Relaxed point defects in Ag2ZnIn2S5 (Cm)

Each is one defect in a periodic cell, named by the atoms that it adds and removes. Nearby atoms may have rearranged, and its site needn't be the most stable one. Unless it was free, the lattice is the bulk crystal's, which may come from another functional.

One S vacancy (Ag10In10S24Zn5, charge +2), loosely relaxed in r2SCAN:
49
Lattice="1.6132 -7.9686 -5.6218 -10.4861 -1.9921 0.0204 3.2264 3.9843 -11.2435" pbc="T T T"
S -6.052 -3.99 -15.368
Zn 2.293 -1.986 -14.604
S -2.11 -4.156 -14.142
In -4.526 -3.977 -13.49
S 1.831 -3.999 -13.428
S 1.828 -0.052 -13.334
In -0.476 -0.042 -12.467
In -0.398 -4.028 -12.39
S -4.866 -1.974 -12.058
S -4.683 -5.94 -11.947
Ag -7.152 -6.025 -11.34
Ag -7.272 -2.051 -11.177
S -0.753 1.984 -11.007
S -0.68 -2.013 -10.921
S -0.765 -5.951 -10.801
Ag -3.053 -2.467 -10.497
Ag -3.102 2.475 -10.472
Ag -3.183 -5.704 -9.899
S 2.805 -5.961 -9.78
S 2.807 2.002 -9.779
S -7.623 -4.064 -9.732
Zn 0.614 2.057 -9.096
Zn 0.724 -2.061 -8.977
Zn 0.694 -5.891 -8.872
S -3.713 -7.861 -8.641
S -3.735 -3.706 -8.478
In -6.095 -7.967 -7.877
S 0.187 0.012 -7.94
In -6.133 -4.006 -7.811
S 0.195 -3.941 -7.705
In -6.807 0.011 -7.541
In -2.057 -7.921 -6.821
In -2.052 -3.951 -6.703
S -6.414 -6.006 -6.391
S -6.475 -2.032 -6.292
In -1.285 -0.003 -6.031
Ag 1.593 -7.934 -5.673
Ag 1.52 -0.006 -5.678
Ag -8.825 -5.957 -5.599
S -2.377 -5.971 -5.272
S -2.384 -1.999 -5.148
Ag -4.797 -6.232 -4.465
Ag -4.829 -1.957 -4.348
S 1.181 -1.985 -4.129
Zn -0.925 -2.071 -3.223
S -5.304 -4.088 -3.075
In -7.662 -3.99 -2.276
S -1.406 0.018 -2.172
S -8.091 -2.012 -0.847

One S vacancy (Ag10In10S24Zn5, charge -2), relaxed in r2SCAN:
49
Lattice="1.6132 -7.9686 -5.6218 -10.4861 -1.9921 0.0204 3.2264 3.9843 -11.2435" pbc="T T T"
S -6.031 -3.928 -15.293
Zn 2.283 -1.996 -14.577
S -2.09 -4.161 -14.206
In -4.489 -4.017 -13.363
S 1.758 -3.985 -13.404
S 1.774 0.002 -13.389
In -0.481 -3.99 -12.307
In -0.486 0.012 -12.35
S -4.766 -6.13 -12.148
S -4.667 -2.018 -11.881
Ag -7.169 -6.151 -11.331
Ag -7.179 -2.004 -11.245
S -0.701 -6.023 -10.922
S -0.843 -1.967 -10.855
S -0.999 1.976 -10.87
Ag -3.164 -5.848 -10.197
S 2.627 2.04 -9.948
S -7.571 -4.09 -9.789
S -7.636 -8.011 -9.636
Ag -3.574 -1.371 -9.371
Ag -3.55 1.355 -9.373
Zn 0.647 -5.973 -8.982
Zn 0.756 -1.937 -9.025
Zn 0.586 1.937 -9.017
S -3.658 -3.835 -8.654
S -3.694 -7.891 -8.632
In -5.859 0.003 -8.387
In -6.052 -7.998 -7.769
S 0.214 -3.954 -7.785
In -6.069 -3.937 -7.846
S 0.432 -0.019 -7.747
In -2.11 0.014 -7.255
In -2.05 -3.927 -6.753
In -2.106 -8.019 -6.748
S -6.319 -1.878 -6.551
S -6.38 -5.942 -6.388
Ag -8.786 -9.879 -5.659
Ag -8.848 -5.925 -5.633
Ag -8.677 -1.984 -5.576
S -2.372 -5.971 -5.298
S -2.312 -1.934 -5.318
Ag -4.773 -1.976 -4.537
Ag -4.808 -6.09 -4.382
S -9.224 -3.967 -4.009
Zn -0.951 -1.98 -3.375
S -5.319 -3.988 -2.992
In -7.691 -3.996 -2.095
S -1.453 0.003 -2.141
S -7.9 -1.992 -0.622

One S vacancy (Ag10In10S24Zn5, charge +1, atomic moments summing to 0.7 μB), loosely relaxed in r2SCAN:
49
Lattice="1.6132 -7.9686 -5.6218 -10.4861 -1.9921 0.0204 3.2264 3.9843 -11.2435" pbc="T T T"
S -6.059 -3.982 -15.366
Zn 2.285 -1.998 -14.596
S -2.121 -4.119 -14.162
In -4.529 -3.989 -13.489
S 1.814 -4.023 -13.458
S 1.849 -0.064 -13.314
In -0.463 -0.041 -12.468
In -0.414 -4.034 -12.389
S -4.69 -5.942 -11.951
S -4.868 -1.998 -12.037
Ag -7.165 -6.093 -11.37
Ag -7.273 -2.046 -11.127
S -0.76 1.992 -11.032
S -0.677 -2.004 -10.944
S -0.835 -5.88 -10.804
Ag -3.036 -2.495 -10.495
Ag -3.102 2.485 -10.464
Ag -3.185 -5.683 -9.897
S -7.605 -4.112 -9.758
S -7.663 0.054 -9.779
S -7.684 -7.953 -9.721
Zn 0.616 2.004 -9.127
Zn 0.733 -2.017 -9.001
Zn 0.642 -5.863 -8.924
S -3.737 -7.843 -8.64
S -3.743 -3.704 -8.463
S 0.21 0.011 -7.995
In -6.107 -7.949 -7.85
In -6.136 -4.012 -7.825
S 0.193 -3.919 -7.72
In -6.92 0.006 -7.51
In -2.055 -7.924 -6.846
In -2.051 -3.952 -6.69
S -6.429 -5.986 -6.367
S -6.397 -2.028 -6.313
In -1.141 -0.01 -5.852
Ag 1.571 -7.899 -5.715
Ag -8.842 -1.991 -5.683
Ag -8.856 -5.94 -5.602
S -2.364 -5.998 -5.28
S -2.435 -2.089 -5.123
Ag -4.768 -6.194 -4.478
Ag -4.816 -1.952 -4.311
S -9.285 -3.973 -4.085
Zn -0.943 -2.099 -3.27
S -5.314 -4.088 -3.052
In -7.668 -4.01 -2.249
S -1.417 0.016 -2.207
S -8.092 -2.012 -0.835

One S vacancy (Ag10In10S24Zn5, charge -1, atomic moments summing to 0.7 μB), relaxed in r2SCAN:
49
Lattice="1.6132 -7.9686 -5.6218 -10.4861 -1.9921 0.0204 3.2264 3.9843 -11.2435" pbc="T T T"
S -6.014 -3.921 -15.279
Zn 2.298 -1.988 -14.57
S -2.083 -4.16 -14.218
In -4.467 -3.992 -13.361
S 1.781 -3.979 -13.39
S 1.777 0.022 -13.405
In -0.482 0.011 -12.361
In -0.472 -3.986 -12.324
S -4.751 -6.109 -12.123
S -4.667 -1.994 -11.867
Ag -7.167 -6.118 -11.302
Ag -7.191 -1.998 -11.264
S -0.712 -6.053 -10.966
S -0.857 -1.974 -10.864
S -0.931 1.973 -10.85
Ag -3.152 -5.869 -10.162
S 2.733 2.036 -9.879
S -7.598 -4.061 -9.786
S -7.617 -8.023 -9.646
Ag -3.563 -1.371 -9.413
Ag -3.545 1.365 -9.414
Zn 0.663 -5.998 -9.005
Zn 0.725 -1.961 -9.028
Zn 0.643 1.963 -8.996
S -3.664 -3.828 -8.662
S -3.697 -7.908 -8.619
In -5.868 0.001 -8.226
In -6.068 -3.969 -7.861
In -6.053 -8.006 -7.759
S 0.209 -3.98 -7.807
S 0.31 -0.017 -7.777
In -2.181 0.008 -7.215
In -2.048 -3.947 -6.765
In -2.101 -8.017 -6.743
S -6.343 -1.902 -6.54
S -6.386 -5.952 -6.386
Ag -8.801 -9.861 -5.652
Ag 1.625 -3.937 -5.665
Ag -8.736 -1.986 -5.635
S -2.33 -1.918 -5.36
S -2.362 -5.97 -5.291
Ag -4.777 -1.972 -4.534
Ag -4.8 -6.081 -4.392
S -9.223 -3.963 -4.033
Zn -0.945 -1.961 -3.394
S -5.32 -3.987 -2.998
In -7.69 -3.993 -2.118
S -1.445 0.001 -2.139
S -7.906 -2.013 -0.609

One In vacancy (Ag10In9S25Zn5, charge -3), relaxed in r2SCAN:
49
Lattice="1.6132 -7.9686 -5.6218 -10.4861 -1.9921 0.0204 3.2264 3.9843 -11.2435" pbc="T T T"
S -6.029 -3.955 -15.308
Zn 2.282 -2.033 -14.566
S -2.062 -3.982 -14.209
In -4.432 -4.019 -13.435
S 1.782 -4.018 -13.426
S 1.803 -0.037 -13.353
In -0.478 -0.03 -12.36
In -0.458 -4.127 -12.296
S -4.827 -6.009 -12.028
S -4.784 -2.015 -11.99
Ag 3.205 -4.038 -11.302
Ag -7.247 -2.001 -11.186
S -0.688 -6.087 -10.922
S -0.744 -2.025 -10.905
S -0.745 1.997 -10.907
Ag -3.05 -5.949 -10.188
Ag -3.204 -1.852 -9.975
Ag -3.189 1.792 -9.977
S -7.664 -7.998 -9.683
S -7.621 -4.04 -9.695
S -7.627 0.034 -9.708
Zn 0.594 -5.916 -9.029
Zn 0.704 -1.848 -8.895
Zn 0.73 1.827 -8.885
S -3.718 -7.956 -8.62
S -3.686 -4.027 -8.57
S -3.575 -0.024 -8.348
In -5.917 -0.026 -7.914
In -6.085 -7.965 -7.833
In -6.055 -3.953 -7.806
S 0.19 -3.941 -7.762
S -0.009 -0.003 -7.808
In -2.07 -7.974 -6.787
In -2.061 -3.818 -6.698
S -6.427 -5.974 -6.371
S -6.503 -1.977 -6.393
Ag 1.436 0.028 -5.793
Ag 1.612 -7.938 -5.661
Ag 1.586 -3.919 -5.634
S -2.331 -5.965 -5.299
S -2.331 -1.904 -5.267
Ag -4.71 -1.985 -4.585
Ag -4.747 -5.96 -4.464
S -9.27 -3.936 -4.048
Zn -1.008 -2.039 -3.407
S -5.333 -3.945 -2.97
In -7.711 -3.991 -2.176
S -1.424 0.006 -2.156
S -8.007 -1.98 -0.734

One interstitial S atom (Ag10In10S26Zn5, charge -2), loosely relaxed in r2SCAN:
51
Lattice="1.6132 -7.9686 -5.6218 -10.4861 -1.9921 0.0204 3.2264 3.9843 -11.2435" pbc="T T T"
S 4.226 -2.005 -15.21
S -2.369 -4.227 -14.195
Zn 2.175 -1.962 -14.213
S -0.085 -1.949 -14.166
In -4.641 -4.077 -13.367
S 1.982 -4.256 -13.157
S 2.041 0.29 -13.142
In -0.445 -3.834 -12.564
In -0.399 -0.114 -12.505
S -4.765 -1.994 -12.006
S -4.824 -6.035 -11.855
Ag -7.215 -6.095 -11.015
Ag -7.083 -1.913 -11.023
S -0.684 -5.909 -10.941
S -0.669 1.961 -10.946
S -0.735 -1.996 -10.764
Ag -3.039 2.004 -10.187
Ag -3.032 -5.959 -10.058
Ag -3.12 -1.799 -10.124
S -7.605 -3.984 -9.704
S -7.59 0.098 -9.659
S -7.594 -8.11 -9.609
Zn 0.705 -5.958 -9
Zn 0.725 -1.989 -8.964
Zn 0.727 1.957 -8.95
S -3.722 -8.006 -8.709
S -3.726 -3.893 -8.737
S -3.683 0.059 -8.536
In -6.016 -8.066 -7.751
In -6.04 -4.009 -7.839
S 0.306 -3.971 -7.806
In -6.057 0.044 -7.773
S 0.214 -0.031 -7.769
In -2.021 -4.028 -6.982
In -2.039 -8.037 -6.912
In -2.031 0.018 -6.722
S -6.47 -6.004 -6.432
S -6.408 -2.011 -6.426
Ag 1.424 -7.842 -5.652
S -2.176 -6.002 -5.66
Ag -8.836 -2.002 -5.666
Ag 1.581 -4.145 -5.591
S -2.291 -2.067 -5.354
Ag -4.676 -2.055 -4.599
Ag -5.383 -5.86 -4.273
S -9.225 -4.017 -4.176
Zn -0.862 -2 -3.387
S -5.581 -3.641 -2.847
S -1.383 -0.005 -2.274
In -7.886 -3.923 -2.142
S -8.188 -1.974 -0.614

One interstitial S atom (Ag10In10S26Zn5, charge -1, atomic moments summing to 0.8 μB), relaxed in r2SCAN:
51
Lattice="1.6132 -7.9686 -5.6218 -10.4861 -1.9921 0.0204 3.2264 3.9843 -11.2435" pbc="T T T"
S 4.266 -2.002 -15.272
Zn 2.155 -2.005 -14.388
S -2.318 -4.249 -14.22
S -0.165 -1.977 -14.047
In -4.632 -4.047 -13.407
S 1.961 -4.187 -13.225
S 2.003 0.184 -13.21
In -0.456 -3.892 -12.453
In -0.426 -0.077 -12.433
S -4.753 -1.985 -12.032
S -4.816 -6.008 -11.909
Ag -7.22 -6.034 -11.093
Ag -7.103 -1.96 -11.083
S -0.704 -5.939 -10.915
S -0.675 1.982 -10.936
S -0.742 -1.991 -10.721
Ag -3.056 1.922 -10.202
Ag -3.078 -5.962 -10.074
Ag -3.152 -1.863 -10.102
S -7.603 -3.988 -9.674
S -7.598 0.062 -9.697
S -7.585 -8.027 -9.622
Zn 0.721 -5.965 -8.99
Zn 0.735 1.957 -8.953
Zn 0.731 -1.989 -8.921
S -3.717 -7.981 -8.656
S -3.722 -3.926 -8.686
S -3.688 0.039 -8.543
In -6.043 -3.982 -7.805
S 0.286 -3.988 -7.786
In -6.07 0.04 -7.802
S 0.222 -0.008 -7.755
In -6.029 -8.035 -7.747
In -2.021 -8.011 -6.882
In -2.019 -4.009 -6.927
In -2.03 0.012 -6.735
S -6.459 -5.987 -6.374
S -6.428 -1.98 -6.412
Ag 1.478 -7.875 -5.657
S -2.242 -5.991 -5.566
Ag 1.586 -4.086 -5.599
Ag -8.852 -1.954 -5.633
S -2.295 -2.047 -5.334
Ag -4.683 -1.936 -4.613
Ag -5.254 -5.958 -4.257
S -9.244 -3.988 -4.174
Zn -0.875 -2.016 -3.371
S -5.518 -3.674 -2.947
S -1.376 -0.008 -2.25
In -7.838 -3.934 -2.194
S -8.144 -1.997 -0.667

One interstitial Ag atom (Ag11In10S25Zn5, charge +1), relaxed in r2SCAN:
51
Lattice="1.6132 -7.9686 -5.6218 -10.4861 -1.9921 0.0204 3.2264 3.9843 -11.2435" pbc="T T T"
Ag -6.028 -6.011 -15.393
S -6.054 -3.691 -15.208
Zn 2.243 -1.947 -14.501
S -2.123 -3.909 -14.187
S 1.781 -3.977 -13.374
In -4.45 -3.935 -13.318
S 1.722 0.026 -13.342
In -0.483 -3.945 -12.368
In -0.53 0.013 -12.326
S -4.865 -5.975 -11.965
S -4.812 -1.941 -11.913
Ag 3.237 -0.176 -11.363
Ag 3.176 -3.971 -11.232
S -0.785 -5.941 -10.909
S -0.752 -1.98 -10.843
S -0.798 1.992 -10.814
Ag -3.182 -5.93 -10.096
Ag -3.138 -1.98 -10.043
Ag -3.201 1.99 -9.876
S -7.67 -7.984 -9.708
S -7.681 -4.006 -9.653
S -7.691 -0.351 -9.551
Zn 0.654 -5.906 -9.014
Zn 0.661 -1.98 -8.91
Zn 0.612 1.941 -8.867
S -3.687 -7.932 -8.608
S -3.758 -3.974 -8.585
S -3.778 -0.039 -8.521
In -6.049 -7.919 -7.878
In -6.115 -3.976 -7.778
S 0.137 -3.984 -7.78
In -6.105 -0.084 -7.655
S 0.109 -0.03 -7.706
In -2.119 -4 -6.779
In -2.173 -7.98 -6.684
In -2.137 -0.017 -6.703
S -6.423 -5.996 -6.371
S -6.475 -2.065 -6.243
Ag 1.629 -3.851 -5.774
Ag 1.544 -0.036 -5.618
S -2.391 -2.039 -5.261
S -2.332 -5.968 -5.235
Ag -4.745 -5.961 -4.517
Ag -4.769 -1.997 -4.408
S -9.29 -4.009 -4.047
Zn -0.97 -2.057 -3.357
S -5.303 -4.02 -2.973
S -1.667 0.008 -2.365
In -7.663 -4.033 -2.222
Ag -10.134 -1.935 -1.148
S -7.805 -1.982 -0.775

One interstitial Zn atom (Ag10In10S25Zn6, charge +2), loosely relaxed in r2SCAN:
51
Lattice="1.6132 -7.9686 -5.6218 -10.4861 -1.9921 0.0204 3.2264 3.9843 -11.2435" pbc="T T T"
S -5.93 -4.044 -15.294
Zn 2.335 -1.997 -14.548
S -2.031 -4.051 -14.203
S 1.875 -3.982 -13.363
In -4.353 -4.066 -13.33
S 1.903 -0.047 -13.328
In -0.395 -4.021 -12.376
In -0.366 -0.022 -12.356
S -4.772 -2.054 -11.961
S -4.801 -6.036 -11.942
Ag -7.239 -6 -11.214
Ag -7.197 -2.025 -11.159
Ag -7.248 1.891 -11.242
S -0.823 -2.022 -10.925
S -0.691 -5.989 -10.844
S -0.666 1.944 -10.839
Ag -3.098 -6.024 -10.102
Ag -3.068 1.927 -10.067
Ag -3.22 -2.114 -9.973
S -7.647 -4.028 -9.67
S -7.582 -0.033 -9.658
S -7.619 -7.925 -9.577
Zn 0.642 -2.024 -9.137
Zn 0.714 -6.078 -8.91
Zn 0.772 2.023 -8.923
S -3.668 -0.048 -8.566
S -3.696 -7.946 -8.505
S -3.794 -4.109 -8.528
S 0.103 -4.023 -7.803
In -6.025 -0.029 -7.784
S 0.182 -0.016 -7.777
In -6.046 -8.047 -7.716
In -6.149 -3.996 -7.746
In -2.03 -8.023 -6.709
In -2.153 -4.049 -6.733
In -2.081 -0.001 -6.72
Ag 0.96 -2.167 -6.421
S -6.359 -2.008 -6.3
S -6.518 -6.022 -6.228
Ag -8.742 -1.627 -5.668
S -2.311 -6.026 -5.216
S -2.262 -2.028 -5.235
Zn -8.457 -6.096 -4.954
Ag -4.713 -6.016 -4.402
Ag -4.67 -1.901 -4.417
S -9.117 -4.077 -3.942
Zn -0.891 -2.073 -3.268
S -5.194 -3.965 -2.975
S -1.383 -0.073 -2.124
In -7.459 -4.027 -2.022
S -8.013 -2.055 -0.667

One interstitial In atom (Ag10In11S25Zn5, charge +3), loosely relaxed in r2SCAN:
51
Lattice="1.6132 -7.9686 -5.6218 -10.4861 -1.9921 0.0204 3.2264 3.9843 -11.2435" pbc="T T T"
S -5.966 -3.993 -15.341
Zn 2.421 -2.07 -14.487
S -2.001 -4.059 -14.166
S 1.907 -4.07 -13.401
In -4.494 -4.032 -13.406
S 1.888 -0.073 -13.365
In -0.277 -4.054 -12.288
In -0.288 -0.105 -12.251
S -4.71 -6.037 -12.008
S -4.747 -2.15 -11.838
Ag -7.152 -6.084 -11.297
Ag -7.234 -2.111 -11.189
Ag -7.252 1.969 -11.207
S -0.634 -6.046 -10.857
S -0.654 1.911 -10.857
S -0.63 -2.09 -10.81
Ag -3.05 -6.152 -10.145
Ag -3.02 -2.091 -10.007
Ag -3.017 1.894 -10.045
S -7.579 -0.071 -9.755
S -7.566 -4.142 -9.712
S -7.566 -7.958 -9.615
Zn 0.758 -6.043 -8.9
Zn 0.814 -2.108 -8.861
Zn 0.796 1.892 -8.928
S -3.657 -8.074 -8.582
S -3.519 -4.156 -8.626
S -3.581 -0.069 -8.59
In -5.878 -3.989 -7.999
In -5.968 0.075 -7.953
In -5.997 -8.162 -7.792
S 0.263 -0.091 -7.776
S 0.3 -4.076 -7.666
In -2.026 -8.093 -6.762
In -1.976 -3.999 -6.742
In -1.98 -0.059 -6.735
S -6.271 -2.001 -6.551
S -6.264 -6.012 -6.33
Ag 1.61 0.282 -5.738
Ag -8.838 -5.912 -5.51
S -2.342 -6.054 -5.199
S -2.309 -2.05 -5.234
Ag -7.062 -3.689 -4.925
Ag -4.733 -2.029 -4.506
In -4.736 -6.082 -4.357
S -9.279 -3.959 -3.895
Zn -1.018 -2.039 -3.255
S -5.279 -4.116 -2.879
S -1.385 -0.037 -2.097
In -7.825 -4.11 -1.917
S -7.983 -2.05 -0.607

One interstitial In atom (Ag10In11S25Zn5, charge +1), loosely relaxed in r2SCAN:
51
Lattice="1.6132 -7.9686 -5.6218 -10.4861 -1.9921 0.0204 3.2264 3.9843 -11.2435" pbc="T T T"
In 3.954 -4.004 -16.342
S -6.029 -3.854 -15.084
Zn 2.215 -1.872 -14.451
S -2.164 -3.849 -14.22
S 1.806 -3.962 -13.374
S 1.746 0.081 -13.262
In -4.418 -3.989 -13.201
In -0.484 -3.898 -12.447
In -0.53 0.03 -12.263
S -4.837 -6.003 -11.853
S -4.831 -1.964 -11.844
Ag 3.165 -3.958 -11.219
Ag 3.207 -0.047 -11.212
S -0.766 -5.863 -10.981
S -0.749 -1.998 -10.839
S -0.896 1.917 -10.699
Ag -3.102 -6.168 -10.018
Ag -3.122 -2.004 -9.982
Ag -3.305 2.008 -9.858
S -7.561 -7.98 -9.643
S -7.68 -3.992 -9.639
S -7.664 -0.153 -9.458
Zn 0.693 -5.804 -9.115
Zn 0.662 -1.996 -8.898
Zn 0.57 1.899 -8.808
S -3.771 -4.066 -8.651
S -3.744 -0.043 -8.485
S -3.555 -7.978 -8.321
In -5.929 -7.898 -7.764
In -6.099 -3.979 -7.77
S 0.16 -4.001 -7.75
In -6.05 -0.05 -7.59
S 0.165 -0.066 -7.636
In -2.148 -4.058 -6.838
In -2.097 -0.015 -6.657
In -1.815 -7.987 -6.462
S -6.485 -5.971 -6.336
S -6.417 -2.062 -6.225
Ag 1.561 -4.034 -5.66
Ag -8.87 -2.042 -5.54
S -2.407 -2.104 -5.339
S -2.401 -5.88 -5.15
Ag -4.807 -5.826 -4.501
Ag -4.745 -1.861 -4.355
S -9.239 -4.057 -4.021
Zn -0.974 -2.13 -3.456
S -5.303 -3.936 -2.912
S -1.804 0.022 -2.849
In -7.636 -4.074 -2.142
Ag 0.411 0.062 -1.944
S -8.023 -2 -0.716

One interstitial In atom (Ag10In11S25Zn5, charge +2, atomic moments summing to 0.7 μB), relaxed in r2SCAN:
51
Lattice="1.6132 -7.9686 -5.6218 -10.4861 -1.9921 0.0204 3.2264 3.9843 -11.2435" pbc="T T T"
S -5.964 -4.002 -15.298
Zn 2.389 -2.057 -14.517
S -2.017 -4.022 -14.158
In -4.466 -4.041 -13.38
S 1.896 -4.037 -13.365
S 1.853 -0.061 -13.384
In -0.318 -4.053 -12.301
In -0.282 -0.065 -12.169
S -4.721 -6.056 -11.983
S -4.784 -2.144 -11.833
Ag -7.152 -6.052 -11.246
Ag 3.215 -0.054 -11.245
Ag 3.204 3.975 -11.234
S -0.633 -6.055 -10.855
S -0.629 -2.099 -10.789
S -0.649 1.971 -10.803
Ag -3.043 -6.153 -10.129
Ag -3.041 1.96 -10.067
Ag -3.031 -2.064 -10.03
S -7.578 -8.034 -9.707
S -7.574 -4.075 -9.734
S -7.583 -0.047 -9.72
Zn 0.774 -6.057 -8.911
Zn 0.814 -2.11 -8.868
Zn 0.792 1.936 -8.894
S -3.516 -4.131 -8.636
S -3.586 -0.041 -8.605
In -5.888 -4.031 -8.005
In -6.006 -8.193 -7.873
In -5.964 0.047 -7.916
S 0.258 -0.083 -7.782
S 0.321 -4.08 -7.686
In -2.003 -8.067 -6.759
In -1.957 -4.046 -6.754
In -1.988 -0.057 -6.744
S -6.332 -6.075 -6.493
S -6.224 -2.038 -6.519
Ag -8.776 -1.827 -5.765
Ag -8.791 -5.956 -5.512
S -2.32 -2.069 -5.272
S -2.296 -6.061 -5.238
Ag -6.972 -3.843 -4.921
In -4.789 -5.958 -4.382
Ag -4.722 -2.145 -4.41
S -9.252 -3.978 -3.9
Zn -1.002 -2.052 -3.308
S -5.248 -0.114 -2.967
S -5.32 -4.024 -2.673
S -1.367 -0.068 -2.129
In -7.816 -4.078 -1.888
S -8.029 -2.002 -0.599

S in place of one Ag atom (Ag9In10S26Zn5, charge +1), loosely relaxed in r2SCAN:
50
Lattice="1.6132 -7.9686 -5.6218 -10.4861 -1.9921 0.0204 3.2264 3.9843 -11.2435" pbc="T T T"
S 4.542 -3.981 -16.114
S -6.114 -4.12 -15.11
Zn 2.086 -1.973 -14.522
S -2.085 -3.986 -14.257
S 1.746 -3.968 -13.358
S 1.815 0.037 -13.379
In -4.329 -3.978 -13.263
In -0.515 -3.967 -12.366
In -0.468 -0.001 -12.394
S -4.845 -1.933 -12.021
S -4.865 -5.958 -11.917
Ag 3.138 -3.867 -11.205
Ag 3.204 0.19 -11.206
S -0.732 -5.97 -10.91
S -0.76 -1.974 -10.871
S -0.716 2.016 -10.928
Ag -3.193 2.042 -10.271
Ag -3.124 -5.955 -10.084
Ag -3.197 -1.933 -10.102
S -7.59 -7.955 -9.81
S -7.641 -3.822 -9.72
S -7.704 0.152 -9.475
Zn 0.759 -6.012 -9.02
Zn 0.7 -2.006 -8.951
Zn 0.485 1.994 -8.893
S -3.617 -7.973 -8.639
S -3.707 -3.951 -8.626
S -3.665 0.091 -8.617
In -6.006 -8.012 -7.93
In -6.071 -4.003 -7.83
S 0.24 -4.024 -7.811
S 0.208 -0.008 -7.753
In -5.909 0.022 -7.626
In -1.924 -7.98 -6.849
In -2.034 -3.995 -6.836
In -2.051 -0.005 -6.754
S -6.433 -6.035 -6.465
S -6.455 -2.013 -6.379
Ag -8.854 -6.218 -5.625
Ag 1.579 -0.11 -5.56
S -2.308 -5.995 -5.336
S -2.34 -2.029 -5.326
Ag -4.751 -6.009 -4.605
Ag -4.757 -2.01 -4.501
S -9.217 -4.196 -4.166
Zn -0.887 -2 -3.42
S -5.251 -4.051 -3.038
In -7.632 -3.968 -2.298
S -1.335 -0.027 -2.294
S -8.03 -2.007 -0.909

S in place of one In atom (Ag10In9S26Zn5, charge +1), relaxed in r2SCAN:
50
Lattice="1.6132 -7.9686 -5.6218 -10.4861 -1.9921 0.0204 3.2264 3.9843 -11.2435" pbc="T T T"
S -6.001 -4.064 -15.316
Zn 2.324 -2.032 -14.592
S -2.067 -3.973 -14.204
In -4.447 -4.063 -13.401
S 1.809 -4.017 -13.387
S 1.827 -0.017 -13.416
In -0.457 -0.029 -12.452
In -0.458 -4.016 -12.35
S -4.763 -1.984 -12.03
S -4.827 -5.964 -11.909
Ag -7.205 -5.963 -11.266
Ag -7.19 -2.077 -11.312
Ag -7.185 1.879 -11.119
S -0.771 -1.988 -10.916
S -0.594 1.968 -10.92
S -0.697 -5.997 -10.84
Ag -3.005 2.109 -10.166
Ag -3.148 -5.922 -10.118
Ag -3.235 -1.823 -10.013
S 2.786 -1.994 -9.775
S -7.623 -7.892 -9.643
S -7.591 -0.241 -9.51
Zn 0.631 -2.022 -8.969
Zn 0.708 -6.005 -8.889
Zn 0.588 1.92 -8.847
S -3.572 0.192 -8.66
S -3.686 -7.929 -8.579
S -3.703 -3.92 -8.615
In -6.082 -4.043 -7.933
S -6.288 -0.262 -7.937
In -6.052 -7.951 -7.764
S 0.171 -3.994 -7.749
S 0.224 -0.063 -7.71
In -2.022 -7.961 -6.771
In -2.091 0 -6.781
In -2.089 -3.983 -6.741
S -6.639 -1.851 -6.605
S -6.43 -5.915 -6.365
Ag 1.599 -4.052 -5.622
Ag 1.485 0.064 -5.499
S -2.362 -5.989 -5.26
S -2.428 -1.984 -5.263
Ag -4.941 -1.837 -4.66
Ag -4.801 -5.954 -4.424
S -9.255 -4.013 -4.101
Zn -0.935 -1.995 -3.361
S -5.313 -3.862 -3.058
In -7.675 -3.976 -2.221
S -1.342 -0.042 -2.075
S -7.998 -1.998 -0.734

Ag in place of one S atom (Ag11In10S24Zn5, charge +1), relaxed in r2SCAN:
50
Lattice="1.6132 -7.9686 -5.6218 -10.4861 -1.9921 0.0204 3.2264 3.9843 -11.2435" pbc="T T T"
S 4.396 -2.089 -15.348
Zn 2.245 -1.909 -14.606
S -2.164 -3.984 -14.264
In -4.522 -3.983 -13.445
S 1.744 0.039 -13.406
S 1.738 -3.825 -13.305
In -0.591 -4.077 -12.402
In -0.489 -0.012 -12.355
S -4.796 -1.99 -11.991
S -4.879 -5.939 -11.949
Ag 3.255 0.075 -11.415
Ag 3.171 -3.812 -11.17
Ag 3.143 3.792 -11.167
S -0.669 -6.1 -10.97
S -0.852 -2.052 -10.897
S -0.774 2.03 -10.872
Ag -3.059 -6.027 -10.192
Ag -3.243 1.924 -10.095
Ag -3.283 -1.907 -9.953
S -7.684 -7.855 -9.682
S 2.724 -1.78 -9.607
S -7.663 -0.179 -9.506
Zn 0.641 -2.527 -9.19
Zn 0.727 2.535 -9.153
Zn 0.631 -6.087 -8.98
S -3.766 -7.96 -8.624
S -3.75 -4.051 -8.639
S -3.544 0.049 -8.425
Ag 1.141 -0.014 -8.146
In -6.12 -7.987 -7.782
In -6.075 -4.029 -7.762
S 0.113 -4.149 -7.721
In -5.912 0.038 -7.687
In -1.378 -0.018 -6.963
In -2.133 -7.943 -6.814
In -2.181 -3.962 -6.745
S -6.477 -2.008 -6.361
S -6.478 -5.996 -6.345
Ag 1.569 -4.083 -5.625
S -2.297 -1.91 -5.365
S -2.423 -5.978 -5.271
Ag -8.769 -1.969 -5.311
Ag -4.686 -1.934 -4.542
Ag -4.838 -5.9 -4.418
S -9.294 -4.067 -4.085
Zn -0.992 -1.987 -3.388
S -5.331 -3.892 -2.955
In -7.716 -3.987 -2.201
S -1.444 -0.053 -2.106
S -8.128 -2.02 -0.747
